Relaxed structures: In0.3125Ga0.6875As0.3125Sb0.6875/InAs0.9375Sb0.0625 on InAs0.9375Sb0.0625(001)

Each layer is strained to the substrate's lattice, and an alloy is one quasirandom cell.

Bulk In0.3125Ga0.6875As0.3125Sb0.6875, strained in its (001) plane (5 As, 11 Ga, 5 In and 11 Sb atoms), relaxed in r2SCAN+rVV10:
32
Lattice="8.6465 0 0 0 8.6465 0 0 0 12.1717" pbc="T T T"
Ga 0.032 4.354 0.6
Ga 4.301 4.44 0.681
Ga 4.386 8.499 0.736
In 8.591 8.597 0.654
Sb 6.505 4.405 2.085
Sb 2.15 4.359 2.185
As 6.408 8.516 2.176
Sb 2.236 8.625 2.32
In 6.466 2.081 3.638
Ga 6.472 6.521 3.65
Ga 2.185 2.236 3.771
Ga 2.157 6.428 3.785
Sb 4.346 6.398 5.247
Sb 8.608 6.408 5.215
Sb 0.046 2.261 5.324
Sb 4.284 2.27 5.359
Ga 4.416 4.375 6.948
Ga 8.561 4.39 6.919
In 0.034 8.608 6.87
In 4.28 8.621 6.909
As 6.492 4.441 8.347
Sb 2.162 4.357 8.431
Sb 6.499 8.545 8.543
Sb 2.135 8.635 8.653
In 6.557 2.312 9.914
Ga 2.081 2.222 10.031
Ga 6.48 6.347 9.979
Ga 2.175 6.438 10.08
As 8.637 6.361 11.331
As 0.059 2.267 11.442
As 4.338 6.449 11.409
Sb 4.267 2.164 11.515

A superlattice of the two layers (29 As, 17 Ga, 31 In and 19 Sb atoms), relaxed in r2SCAN:
96
Lattice="8.6465 0 0 0 8.6465 0 0 0 36.6042" pbc="T T T"
Ga 0.012 4.341 0.638
Ga 4.318 4.329 0.629
Ga 4.377 8.616 0.781
In 8.599 8.615 0.786
Sb 6.482 4.396 2.106
Sb 2.171 4.312 2.17
As 6.387 8.54 2.235
Sb 2.258 0.013 2.392
In 6.465 2.094 3.691
Ga 6.447 6.521 3.668
Ga 2.187 2.251 3.835
Ga 2.193 6.402 3.766
Sb 8.623 6.398 5.191
Sb 4.343 6.392 5.282
Sb 0.045 2.264 5.366
Sb 4.287 2.276 5.409
Ga 8.566 4.402 6.931
In 0.044 8.587 6.877
In 4.275 8.617 6.943
Ga 4.423 4.378 6.983
Sb 2.162 4.36 8.444
As 6.502 4.447 8.361
Sb 6.509 8.541 8.558
Sb 2.129 8.632 8.684
In 6.56 2.319 9.925
Ga 2.077 2.234 10.05
Ga 6.485 6.341 9.996
Ga 2.171 6.426 10.099
As 8.633 6.349 11.345
As 4.342 6.432 11.413
Sb 4.268 2.181 11.528
As 0.056 2.286 11.46
Ga 0.032 4.363 12.817
In 8.58 8.597 12.799
Ga 4.3 4.448 12.898
Ga 4.392 8.492 12.875
Sb 6.506 4.416 14.311
As 6.405 8.522 14.315
Sb 2.146 4.371 14.418
Sb 2.235 8.606 14.419
In 6.459 2.054 15.815
Ga 6.48 6.569 15.838
Ga 2.186 2.167 15.899
Ga 2.143 6.491 15.982
Sb 4.349 6.496 17.413
Sb 8.599 6.525 17.428
Sb 0.069 2.136 17.45
Sb 4.253 2.163 17.498
In 8.63 4.337 19.156
In 4.334 4.355 19.19
In 0.014 8.645 19.223
In 4.304 8.624 19.201
As 6.474 0 20.706
As 2.153 4.346 20.682
As 6.488 4.325 20.704
As 2.167 8.625 20.738
In 2.174 2.176 22.198
In 6.467 2.161 22.216
In 6.485 6.487 22.231
In 2.157 6.471 22.254
As 0.002 2.166 23.687
As 4.317 2.168 23.745
As 4.327 6.481 23.758
As 8.639 6.483 23.756
In -0.001 0.032 25.224
In 8.643 4.293 25.232
In 4.321 0.003 25.267
In 4.324 4.322 25.276
As 2.139 0.024 26.759
As 6.506 0.024 26.76
As 2.14 4.3 26.764
As 6.505 4.299 26.767
In 2.066 6.486 28.232
In 6.58 6.485 28.235
In 2.153 2.16 28.319
In 6.494 2.161 28.321
As 0.001 2.165 29.848
As 4.323 2.153 29.829
Sb 4.321 6.489 29.835
As 0.002 6.479 29.857
In 8.644 0.007 31.368
In 4.318 4.228 31.429
In 0.008 4.313 31.388
In 4.329 0.091 31.451
As 2.142 0.03 32.917
As 6.508 0.019 32.93
As 2.164 4.288 32.937
As 6.486 4.299 32.912
In 2.185 6.494 34.393
In 6.467 6.475 34.409
In 2.167 2.146 34.487
In 6.485 2.167 34.457
As 0.012 6.412 35.887
As 4.342 2.12 36.013
As 8.635 2.223 35.968
As 4.317 6.511 35.967
